Relaxed structures from a DFT study of these cases:
- Al on Ga's site near the interface of amorphous Al2O3 on amorphous InGa3Zn2O8
- Al on Ga's site with added H near the interface of amorphous Al2O3 on amorphous InGa3Zn2O8

They can include metastable forms and reference structures, such as a clean host or a free molecule. Learned potentials proposed many of the starting structures, and made any amorphous part.

A periodic cell (Al52Ga30HIn10O158Zn20, charge +1), relaxed in r2SCAN:
271
Lattice="11 0 0 0 11 0 0 0 25.3497" pbc="T T T"
Ga 8.355 3.881 0.237
O 7.842 9.37 0.236
O 0.266 9.902 0.277
In 2.513 3.909 0.439
Zn 7.517 0.32 0.682
Zn 3.599 0.676 0.663
O 5.617 7.213 0.794
Ga 9.57 9.086 0.911
Ga 5.541 5.25 0.982
Ga 3.424 7.347 1.022
O 5.789 3.201 1.228
O 8.934 5.438 1.183
O 3.681 5.476 1.18
In 10.963 6.181 1.236
O 1.5 7.726 1.211
O 8.972 2.799 1.631
O 2.996 2.286 1.675
Zn 10.919 2.868 1.68
O 3.279 10.093 1.71
O 0.363 0.982 1.759
Zn 1.422 9.715 1.888
O 8.962 10.553 2.128
O 6.246 0.35 2.172
O 0.787 4.456 2.321
O 9.836 7.785 2.31
Ga 6.025 2.091 2.628
O 5.986 5.517 2.843
Zn 8.279 6.382 2.779
O 3.91 7.823 2.828
Ga 10.267 0.384 3.132
O 7.267 7.979 3.216
Zn 8.68 3.653 3.287
Ga 2.817 1.998 3.45
Ga 5.607 7.294 3.375
Ga 3.838 9.863 3.426
In 7.265 10.015 3.438
O 0.345 9.821 3.589
O 4.639 2.518 3.887
Zn 4.765 4.543 3.92
O 0.919 6.698 3.874
Ga 10.682 8.055 3.932
O 7.253 2.428 3.979
O 2.837 0.326 4.127
Ga 1.262 4.799 4.073
O 9.995 1.833 4.295
O 8.707 5.21 4.324
Zn 2.741 7.142 4.324
O 5.387 9.78 4.391
O 1.761 2.947 4.575
O 3.115 5.232 4.699
O 8.63 10.664 4.922
O 2.888 8.908 5.08
Zn 1.544 10.355 5.102
Ga 8.295 1.502 5.236
O 5.234 7.298 5.256
Ga 5.503 2.403 5.583
O 10.019 7.968 5.617
O 5.892 4.236 5.657
Zn 10.724 2.882 5.844
O 0.522 4.681 5.828
Ga 4.522 8.9 5.986
O 6.673 1.117 6.19
In 7.801 4.957 6.227
H 6.894 8.478 6.326
Zn 4.787 5.854 6.396
O 8.787 2.822 6.537
In 2.443 3.853 6.53
Zn 10.728 6.303 6.576
In 9.289 9.634 6.634
O 4.037 2.424 6.734
O 0.476 10.286 6.665
O 4.67 10.436 7.025
O 7.195 8.991 7.098
O 0.974 2.42 7.431
O 9.172 5.734 7.49
O 1.318 7.038 7.464
Ga 6.439 10.791 7.572
O 3.628 5.1 7.748
O 6.277 6.028 7.667
Zn 1.503 0.544 7.784
Ga 0.851 8.721 7.773
O 4.178 8.079 7.882
O 8.547 0.095 8.101
Ga 4.444 1.953 8.453
In 8.027 2.257 8.505
O 10.121 8.898 8.504
Zn 2.851 6.689 8.722
Ga 3.891 9.839 8.689
O 6.124 1.266 8.758
O 2.012 9.64 8.79
O 3.2 0.73 8.913
Ga 5.419 4.821 8.942
In 6.101 7.738 8.908
O 7.116 4.033 9.089
Ga 0.36 2.736 9.185
Zn 8.76 5.157 9.272
O 5.702 9.8 9.446
O 9.653 3.235 9.53
O 0.196 0.838 9.622
O 4.469 3.319 9.673
O 1.595 3.956 9.812
Ga 9.542 10.891 9.776
Ga 9.511 7.911 9.938
O 4.839 6.277 10.004
O 7.789 7.311 9.991
Zn 1.894 0.063 10.354
O 10.069 6.234 10.368
O 8.241 1.039 10.548
Zn 6.338 0.33 10.591
O 2.062 6.948 10.592
Ga 3.05 3.349 10.831
O 9.776 9.474 11.005
In 0.736 5.394 11.204
O 3.056 9.78 11.207
O 2.414 1.728 11.468
In 9.186 2.607 11.692
Ga 4.456 6.338 11.819
Zn 7.878 6.314 11.77
Ga 2.214 8.299 11.871
O 5.31 1.032 12.056
O 0.019 3.537 12.077
O 8.212 4.46 12.129
O 3.514 4.666 12.057
O 6.101 6.929 12.397
Zn 3.684 0.136 12.49
O 10.296 1.035 12.803
Ga 1.068 1.528 12.782
Ga 9.87 9.123 12.866
O 3.505 7.49 12.964
O 8.526 7.842 12.977
O 0.655 8.354 12.978
O 0.668 5.665 13.295
O 1.988 0.016 13.449
Ga 6.19 1.869 13.408
O 8.038 2.108 13.605
O 5.994 3.683 13.648
Ga 6.767 8.253 13.551
Zn 4.106 4.107 13.78
Al 7.84 4.096 13.822
O 6.59 10.052 13.764
Al 0.187 4.074 13.868
O 1.407 2.775 14.023
Al 0.735 7.09 14.272
O 9.73 10.03 14.455
Ga 9.458 0.943 14.584
O 9.546 4.022 14.581
O 7.515 5.618 14.775
Al 3.773 7.52 14.818
O 4.225 5.715 14.99
O 5.533 1.369 15.113
O 5.79 7.625 15.084
O 3.425 9.323 15.077
Al 2.05 10.477 15.113
O 2.125 6.84 15.268
O 10.367 7.299 15.329
Al 6.502 10.852 15.309
O 3.329 3.442 15.518
Al 5.897 5.8 15.615
Al 8.805 6.504 15.71
Al 1.53 2.518 15.806
O 0.861 4.312 15.813
Al 2.56 5.155 15.845
O 8.089 0.388 15.909
O 10.58 1.917 15.866
O 2.347 0.955 16.02
Al 9.993 9.006 15.971
O 0.736 9.662 16.021
O 8.301 8.222 16.078
Al 4.835 2.708 16.169
Al 9.854 3.574 16.371
O 5.867 4.137 16.466
O 5.789 9.814 16.514
Al 6.638 8.223 16.738
Al 4.122 9.374 16.729
O 9.052 5.198 16.919
O 8.163 2.886 16.953
O 4.111 7.658 17.002
O 6.739 6.384 17.173
Al 7.381 4.44 17.361
Al 8.051 1.225 17.476
O 2.654 5.315 17.593
O 2.979 10.213 17.649
O 4.401 1.96 17.663
O 1.644 2.589 17.747
Al 1.227 9.643 17.754
Al 2.778 1.041 17.907
Al 2.946 6.988 18.142
O 10.272 9.141 18.074
O 10.424 3.49 18.178
O 1.489 7.978 18.226
O 6.625 0.635 18.332
Al 1.295 4.35 18.354
O 9.457 0.834 18.477
Al 0.021 1.821 18.519
O 6.941 8.556 18.463
O 0.999 0.233 18.564
O 0.224 5.747 18.59
Al 9.562 5.078 18.945
Al 7.344 6.851 18.93
Al 10.849 7.455 18.946
O 7.606 4.801 19.082
O 9.093 6.888 19.069
Al 5.227 1.581 19.217
Al 9.546 10.261 19.335
Al 6.473 10.084 19.379
O 3.487 0.961 19.669
O 4.824 9.371 19.661
O 3.55 6.81 19.772
O 6.049 2.938 20.135
O 1.986 4.253 20.071
O 6.056 6.462 20.094
O 0.572 1.916 20.233
O 8.054 10.092 20.229
Al 1.086 0.168 20.465
Al 6.238 4.723 20.532
O 5.806 0.487 20.63
Al 5 7.849 20.643
O 2.206 9.759 20.593
O 9.875 4.719 20.669
O 0.276 7.522 20.67
Al 3.881 10.5 20.675
Al 3.031 5.512 20.826
O 10.54 10.333 20.758
Al 1.394 3.042 21.249
O 4.461 4.633 21.412
Al 6.655 1.845 21.488
Al 0.124 5.851 21.526
Al 1.819 8.165 21.53
O 6.336 8.593 21.64
O 1.878 6.259 21.927
O 3.679 8.188 21.894
Al 7.698 9.583 21.895
O 8.338 2.362 21.977
O 7.274 4.896 22.042
Al 8.966 4.232 22.149
O 1.095 0.423 22.266
O 2.773 2.463 22.262
O 0.485 3.98 22.397
O 4.006 10.94 22.489
Al 10.718 10.188 22.581
Al 4.211 3.413 22.676
O 9.189 9.068 22.721
O 9.86 6.045 22.763
O 7.195 0.109 22.866
O 5.706 2.481 22.855
Al 2.568 0.833 23.042
O 0.909 8.843 23.039
Al 8.528 1.373 23.464
Al 6.654 5.77 23.462
O 5.084 6.404 23.506
Al 9.318 7.482 23.547
Al 4.279 7.918 23.498
Al 5.464 10.809 23.531
O 10.03 0.489 23.877
O 9.32 3.783 23.956
Al 0.087 3.975 24.075
O 7.656 7.114 24.064
O 5.441 9.153 24.169
O 4.099 3.498 24.441
O 2.151 0.558 24.698
O 2.951 8.021 24.657
Al 5.757 2.619 24.777
O 6.687 4.584 24.849
Al 1.125 8.394 24.783
O 5.188 0.876 24.912
O 7.587 1.937 24.875
O 0.97 5.175 25.003
O 10.337 7.703 24.99
O 0.556 2.605 25.093
Al 6.633 8.192 25.075
Al 0.439 0.758 25.222

A periodic cell (Al52Ga30HIn10O158Zn20, charge +1), relaxed in r2SCAN:
271
Lattice="11 0 0 0 11 0 0 0 25.3497" pbc="T T T"
Ga 8.387 3.813 0.164
O 7.867 9.359 0.24
O 0.297 9.866 0.272
In 2.56 3.892 0.412
Zn 7.582 0.329 0.714
Zn 3.616 0.674 0.699
O 5.677 7.169 0.799
Ga 9.597 9.06 0.906
Ga 5.59 5.219 0.977
Ga 3.43 7.303 1.028
O 8.946 5.362 1.138
O 5.821 3.191 1.223
O 3.722 5.441 1.189
In 10.969 6.149 1.228
O 1.513 7.683 1.203
O 9.1 2.687 1.475
Zn 0.053 2.836 1.632
O 0.435 0.946 1.723
O 3.004 2.304 1.709
O 3.31 10.114 1.777
Zn 1.47 9.652 1.885
O 9.006 10.511 2.134
O 6.334 0.397 2.224
O 9.863 7.752 2.308
O 0.76 4.462 2.364
Ga 6.088 2.138 2.665
Zn 8.285 6.385 2.675
O 3.917 7.793 2.803
O 6.015 5.487 2.854
Ga 10.347 0.337 3.083
Zn 8.872 3.594 3.086
O 7.279 7.947 3.188
Ga 5.613 7.281 3.343
Ga 2.821 2.024 3.489
Ga 3.842 9.881 3.503
In 7.291 9.976 3.452
O 0.39 9.787 3.583
O 4.67 2.569 3.907
O 7.382 2.554 3.933
Zn 4.705 4.594 3.884
O 0.962 6.728 3.932
Ga 10.682 8.045 3.957
Ga 1.21 4.839 4.121
O 8.967 5.17 4.1
O 2.856 0.368 4.184
O 10.047 1.772 4.231
Zn 2.804 7.147 4.38
O 5.426 9.764 4.415
O 1.728 2.959 4.611
O 3.087 5.2 4.75
O 8.59 10.643 4.962
O 2.953 8.934 5.079
Zn 1.569 10.339 5.133
Ga 8.335 1.481 5.159
O 5.118 7.239 5.189
Ga 5.456 2.503 5.624
O 9.973 7.975 5.626
O 5.988 4.296 5.676
Zn 10.883 2.748 5.762
O 0.469 4.689 5.884
In 8.05 4.66 5.852
Ga 4.625 8.876 6.027
O 6.658 1.219 6.109
Zn 4.917 5.844 6.407
O 8.88 2.765 6.467
In 2.429 3.952 6.597
Zn 10.631 6.326 6.619
In 9.049 9.543 6.711
O 0.463 10.283 6.655
O 4.031 2.526 6.785
O 4.517 10.498 7.005
O 7.008 9.194 7.281
O 0.994 2.444 7.447
O 8.896 5.767 7.353
Ga 6.296 10.874 7.369
O 1.271 7.018 7.479
H 7.262 6.15 7.657
Ga 0.797 8.728 7.733
Zn 1.436 0.54 7.781
O 3.738 5.16 7.782
O 6.286 6.251 7.792
O 4.161 8.122 7.875
O 8.794 0.251 8.106
O 10.061 8.791 8.439
Ga 4.406 1.958 8.49
In 8.014 2.24 8.466
O 6.098 1.218 8.696
Zn 2.851 6.765 8.72
Ga 3.791 9.88 8.691
O 1.934 9.627 8.821
O 3.113 0.775 8.915
O 7.061 4.055 8.957
Ga 5.369 4.852 9.021
In 6.067 7.988 9.006
Ga 0.348 2.762 9.19
Zn 8.768 5.122 9.213
O 9.622 3.27 9.486
O 0.192 0.913 9.704
O 4.466 3.311 9.728
O 5.382 9.824 9.735
O 1.592 3.982 9.803
Ga 9.535 10.98 9.812
Ga 9.479 7.931 9.942
O 4.833 6.334 10.029
O 7.755 7.342 10.005
O 10.062 6.226 10.252
Zn 1.842 0.086 10.378
Zn 6.269 0.35 10.593
O 8.174 1.082 10.568
O 2.051 6.961 10.603
Ga 3.022 3.363 10.864
O 9.777 9.509 10.98
In 0.705 5.421 11.184
O 2.941 9.82 11.269
O 2.4 1.753 11.506
In 9.15 2.63 11.693
Zn 7.811 6.334 11.759
Ga 4.412 6.377 11.831
Ga 2.163 8.313 11.886
O 5.268 1.078 12.079
O 10.979 3.569 12.052
O 8.176 4.487 12.121
O 3.49 4.694 12.07
O 6.061 6.949 12.425
Zn 3.654 0.155 12.502
O 10.267 1.058 12.798
Ga 1.046 1.528 12.799
Ga 9.844 9.148 12.854
O 3.464 7.514 12.98
O 8.496 7.873 12.95
O 0.607 8.356 12.982
O 0.645 5.681 13.284
Ga 6.169 1.891 13.423
O 1.955 0.038 13.485
O 8.018 2.133 13.612
Ga 6.744 8.278 13.558
O 5.98 3.707 13.664
Al 0.158 4.089 13.844
Zn 4.094 4.128 13.783
Al 7.82 4.119 13.823
O 6.571 10.075 13.776
O 1.373 2.799 14.02
Al 0.709 7.096 14.274
O 9.717 10.046 14.449
Ga 9.437 0.96 14.583
O 9.53 4.039 14.575
O 7.502 5.636 14.78
Al 3.749 7.533 14.828
O 4.208 5.732 14.999
O 5.523 1.388 15.131
O 5.778 7.642 15.096
O 3.407 9.334 15.091
Al 2.034 10.489 15.136
O 2.099 6.847 15.272
O 10.346 7.307 15.333
Al 6.486 10.87 15.322
O 3.311 3.453 15.517
Al 5.883 5.815 15.619
Al 8.786 6.517 15.726
Al 1.51 2.529 15.804
O 0.841 4.32 15.833
Al 2.541 5.165 15.847
O 8.081 0.397 15.913
O 10.566 1.927 15.86
O 2.333 0.971 16.033
Al 9.977 9.019 15.962
O 0.715 9.671 16.034
O 8.288 8.242 16.08
Al 4.818 2.725 16.177
Al 9.855 3.587 16.367
O 5.853 4.153 16.476
O 5.776 9.827 16.526
Al 6.627 8.237 16.742
Al 4.11 9.382 16.738
O 8.157 2.894 16.947
O 9.047 5.205 16.922
O 4.101 7.665 17.006
O 6.742 6.394 17.174
Al 7.376 4.445 17.358
Al 8.05 1.236 17.479
O 2.652 5.321 17.593
O 4.388 1.97 17.669
O 2.963 10.219 17.654
O 1.632 2.593 17.756
Al 1.21 9.643 17.766
Al 2.766 1.047 17.911
Al 2.942 6.991 18.147
O 10.27 9.141 18.095
O 10.412 3.491 18.183
O 1.484 7.979 18.235
O 6.624 0.641 18.332
Al 1.294 4.354 18.35
O 9.453 0.84 18.486
Al 0.016 1.827 18.536
O 6.943 8.561 18.466
O 0.991 0.236 18.576
O 0.223 5.746 18.597
Al 9.562 5.073 18.947
Al 7.345 6.856 18.931
Al 10.846 7.454 18.958
O 7.606 4.795 19.081
O 9.092 6.882 19.082
Al 5.222 1.579 19.213
Al 9.548 10.267 19.344
Al 6.476 10.087 19.378
O 3.484 0.958 19.674
O 4.829 9.365 19.661
O 3.555 6.811 19.772
O 6.051 2.929 20.131
O 2.009 4.248 20.06
O 6.058 6.456 20.09
O 0.578 1.913 20.248
O 8.055 10.091 20.234
Al 1.095 0.163 20.474
Al 6.246 4.716 20.52
O 5.804 0.477 20.622
Al 5.006 7.844 20.643
O 2.214 9.751 20.597
O 9.888 4.698 20.668
O 0.282 7.508 20.68
Al 3.89 10.494 20.677
Al 3.046 5.508 20.823
O 10.546 10.333 20.767
Al 1.433 3.035 21.237
O 4.474 4.623 21.408
Al 6.661 1.829 21.474
Al 0.145 5.828 21.531
Al 1.834 8.151 21.529
O 6.346 8.573 21.644
O 1.899 6.256 21.925
O 3.693 8.179 21.899
Al 7.708 9.562 21.896
O 8.344 2.331 21.953
O 7.284 4.879 22.03
Al 8.967 4.202 22.126
O 1.113 0.404 22.279
O 2.799 2.439 22.256
O 0.55 3.997 22.381
O 4.03 10.921 22.492
Al 10.732 10.165 22.582
Al 4.234 3.394 22.663
O 9.203 9.044 22.716
O 5.72 2.454 22.847
O 9.879 6.017 22.768
O 7.207 0.082 22.867
Al 2.594 0.81 23.046
O 0.924 8.821 23.04
Al 8.544 1.343 23.443
Al 6.668 5.755 23.452
O 5.096 6.384 23.509
Al 9.335 7.458 23.539
Al 4.299 7.902 23.501
Al 5.481 10.791 23.547
O 10.045 0.461 23.875
O 9.366 3.721 23.901
Al 0.128 3.947 24.048
O 7.673 7.097 24.055
O 5.459 9.133 24.182
O 4.128 3.48 24.429
O 2.198 0.511 24.704
O 2.975 7.995 24.667
O 7.594 1.917 24.847
Al 5.777 2.596 24.768
O 6.714 4.548 24.817
Al 1.144 8.363 24.778
O 5.198 0.861 24.927
O 0.634 2.57 25.042
O 0.99 5.14 25.011
O 10.351 7.672 24.987
Al 6.662 8.176 25.077
Al 0.48 0.718 25.2

A periodic cell (Al52Ga30HIn10O158Zn20, charge +2, net moment 1 μB), relaxed in r2SCAN:
271
Lattice="11 0 0 0 11 0 0 0 25.3497" pbc="T T T"
Ga 8.356 3.86 0.213
O 7.857 9.371 0.233
O 0.266 9.898 0.288
In 2.503 3.9 0.431
Zn 7.555 0.326 0.737
Zn 3.582 0.682 0.688
O 5.636 7.172 0.808
Ga 9.568 9.085 0.946
Ga 5.535 5.215 0.975
Ga 3.369 7.313 1.039
O 5.751 3.178 1.21
O 8.911 5.423 1.178
O 3.671 5.455 1.179
In 10.931 6.168 1.232
O 1.468 7.712 1.233
O 8.988 2.788 1.596
O 2.946 2.292 1.681
Zn 10.936 2.864 1.688
O 3.275 10.107 1.736
O 0.349 0.977 1.759
Zn 1.424 9.732 1.911
O 6.266 0.344 2.199
O 8.965 10.538 2.152
O 0.745 4.479 2.347
O 9.839 7.77 2.335
Ga 6.019 2.088 2.624
O 5.991 5.473 2.824
Zn 8.272 6.392 2.785
O 3.885 7.815 2.789
O 7.237 7.984 3.148
Ga 10.269 0.377 3.155
Zn 8.695 3.682 3.236
Ga 5.59 7.267 3.278
Ga 2.785 1.996 3.459
Ga 3.825 9.86 3.461
In 7.265 10 3.497
O 0.352 9.83 3.609
O 4.617 2.509 3.867
O 7.269 2.479 3.931
Zn 4.734 4.548 3.902
O 0.915 6.713 4.021
Ga 10.681 8.08 3.953
O 2.823 0.334 4.139
Ga 1.246 4.794 4.097
O 10.001 1.859 4.274
O 8.724 5.219 4.326
Zn 2.795 7.124 4.364
O 5.389 9.794 4.42
O 1.719 2.927 4.595
O 3.078 5.18 4.694
O 8.649 10.702 4.936
O 5.093 7.228 5.125
O 2.921 8.918 5.057
Zn 1.569 10.34 5.145
Ga 8.298 1.549 5.188
Ga 5.434 2.406 5.567
O 5.846 4.217 5.633
O 9.984 8.004 5.633
Zn 10.768 2.828 5.838
O 0.51 4.662 5.868
Ga 4.588 8.856 5.974
O 6.66 1.159 6.125
In 7.774 4.875 6.168
Zn 4.834 5.87 6.384
Zn 10.88 6.388 6.416
O 8.767 2.899 6.492
In 2.454 3.852 6.553
In 9.191 9.647 6.704
O 0.542 10.276 6.724
O 4.016 2.389 6.756
O 4.545 10.439 7.02
O 7.163 9.179 7.263
Ga 6.323 10.798 7.374
O 0.973 2.426 7.455
O 9.205 5.842 7.461
O 1.387 7.044 7.471
O 6.398 6.038 7.57
H 8.76 6.694 7.57
O 3.708 5.08 7.739
Zn 1.532 0.561 7.796
O 4.244 8.048 7.795
Ga 0.874 8.723 7.808
O 8.951 0.288 8.101
Ga 4.47 1.901 8.465
In 8.058 2.204 8.469
O 10.117 8.756 8.451
O 6.155 1.143 8.704
Zn 2.953 6.707 8.676
Ga 3.879 9.781 8.712
In 6.209 7.822 8.791
O 3.177 0.729 8.936
Ga 5.48 4.828 8.884
O 2.034 9.544 8.922
O 7.176 4.022 8.978
Ga 0.399 2.75 9.226
Zn 8.807 5.114 9.396
O 9.668 3.245 9.503
O 4.567 3.291 9.659
O 5.51 9.676 9.665
O 0.277 0.903 9.769
O 1.681 3.958 9.785
Ga 9.618 10.971 9.826
O 4.944 6.29 9.919
O 7.878 7.175 9.9
Ga 9.57 7.899 9.975
O 10.233 6.234 10.296
Zn 1.937 0.082 10.408
Zn 6.302 0.234 10.579
O 8.217 1.021 10.57
O 2.32 6.943 10.665
Ga 3.142 3.342 10.809
O 9.813 9.487 10.988
In 0.895 5.423 11.163
O 3.043 9.843 11.331
O 2.479 1.788 11.55
In 9.153 2.598 11.66
Ga 4.349 6.43 11.689
Zn 7.755 6.33 11.754
Ga 2.233 8.356 11.935
O 5.325 1.067 12.038
O 0.015 3.544 11.953
O 3.506 4.705 12.016
O 8.237 4.497 12.112
O 6.018 6.989 12.343
Zn 3.697 0.207 12.551
O 10.302 1.111 12.828
Ga 1.085 1.596 12.808
Ga 9.85 9.116 12.849
O 8.475 7.869 12.921
O 3.484 7.497 13.017
O 0.638 8.345 12.975
O 0.674 5.659 13.269
Ga 6.188 1.909 13.384
O 1.964 0.091 13.492
Ga 6.707 8.285 13.505
O 8.037 2.16 13.607
O 5.995 3.724 13.629
Al 0.069 4.08 13.666
Zn 4.12 4.198 13.747
Al 7.836 4.119 13.809
O 6.569 10.08 13.751
O 1.288 2.883 14.079
Al 0.739 7.074 14.261
O 9.725 10.046 14.424
Ga 9.458 0.971 14.583
O 9.566 4.071 14.582
O 7.517 5.633 14.768
Al 3.759 7.528 14.843
O 4.225 5.733 15.024
O 5.529 1.397 15.091
O 5.799 7.643 15.077
O 3.392 9.344 15.077
Al 2.021 10.502 15.128
O 2.104 6.816 15.291
O 10.359 7.303 15.298
Al 6.495 10.881 15.291
O 3.312 3.458 15.489
Al 5.903 5.816 15.611
Al 8.803 6.51 15.704
Al 1.475 2.529 15.844
O 8.089 0.402 15.896
O 10.563 1.926 15.891
Al 2.582 5.149 15.884
Al 9.98 9.016 15.92
O 2.324 0.976 16.032
O 0.706 9.675 16.037
Al 4.822 2.729 16.143
O 8.311 8.233 16.08
O 0.878 4.302 16.154
Al 9.886 3.602 16.388
O 5.869 4.148 16.457
O 5.787 9.841 16.504
Al 6.638 8.245 16.719
Al 4.115 9.415 16.709
O 8.172 2.9 16.942
O 9.06 5.219 16.93
O 4.109 7.696 16.975
O 6.745 6.399 17.17
Al 7.386 4.444 17.349
Al 8.061 1.238 17.467
O 4.395 1.97 17.637
O 2.709 5.342 17.63
O 2.962 10.219 17.654
O 1.621 2.532 17.805
Al 1.21 9.644 17.765
Al 2.771 1.049 17.909
Al 2.968 7.022 18.126
O 10.263 9.112 18.107
O 10.385 3.479 18.229
Al 1.254 4.349 18.211
O 1.48 7.972 18.242
O 6.631 0.649 18.331
O 6.951 8.568 18.45
O 9.445 0.82 18.493
O 0.971 0.203 18.611
Al 0.009 1.813 18.562
O 0.209 5.738 18.665
Al 7.337 6.861 18.925
Al 10.823 7.448 18.885
Al 9.54 5.04 18.991
O 7.6 4.797 19.078
O 9.092 6.877 19.141
Al 5.223 1.596 19.185
Al 9.535 10.249 19.35
Al 6.475 10.091 19.36
O 3.491 0.979 19.654
O 4.837 9.368 19.681
O 3.577 6.847 19.751
O 1.963 4.229 20.004
O 6.031 2.94 20.131
O 6.054 6.463 20.089
O 8.039 10.087 20.249
O 0.531 1.887 20.288
Al 1.074 0.145 20.488
Al 6.213 4.725 20.515
O 5.774 0.484 20.616
O 2.244 9.774 20.617
O 9.817 4.642 20.726
Al 3.022 5.485 20.681
O 0.27 7.514 20.695
Al 4.998 7.845 20.662
Al 3.928 10.549 20.673
O 10.553 10.245 20.77
Al 1.424 3.037 21.212
O 4.409 4.634 21.38
Al 6.604 1.831 21.485
Al 0.06 5.716 21.577
Al 1.881 8.261 21.592
O 1.794 6.335 21.713
O 6.324 8.554 21.68
O 3.68 8.143 21.939
Al 7.676 9.556 21.91
O 8.292 2.306 21.979
O 7.223 4.874 22.041
Al 8.846 4.114 22.143
O 2.775 2.43 22.235
O 1.083 0.385 22.288
O 0.609 4.054 22.394
O 4.006 10.921 22.5
Al 10.699 10.177 22.613
Al 4.188 3.415 22.664
O 9.178 9.053 22.727
O 5.683 2.485 22.848
O 9.872 6.071 22.795
O 7.159 0.071 22.877
Al 2.563 0.817 23.051
O 0.905 8.828 23.056
Al 8.483 1.305 23.471
Al 6.636 5.759 23.476
O 5.05 6.346 23.522
Al 4.288 7.88 23.545
Al 9.296 7.482 23.579
Al 5.443 10.773 23.571
O 10.007 0.465 23.877
O 9.323 3.765 23.906
Al 0.087 3.975 24.056
O 7.635 7.103 24.075
O 5.429 9.121 24.212
O 4.073 3.493 24.425
O 2.144 0.554 24.706
O 2.925 7.981 24.666
Al 5.734 2.604 24.771
O 6.689 4.551 24.835
Al 1.106 8.388 24.817
O 5.157 0.871 24.915
O 7.571 1.916 24.872
O 0.957 5.175 24.998
O 10.321 7.707 25.012
O 0.543 2.601 25.071
Al 6.644 8.183 25.121
Al 0.434 0.754 25.233
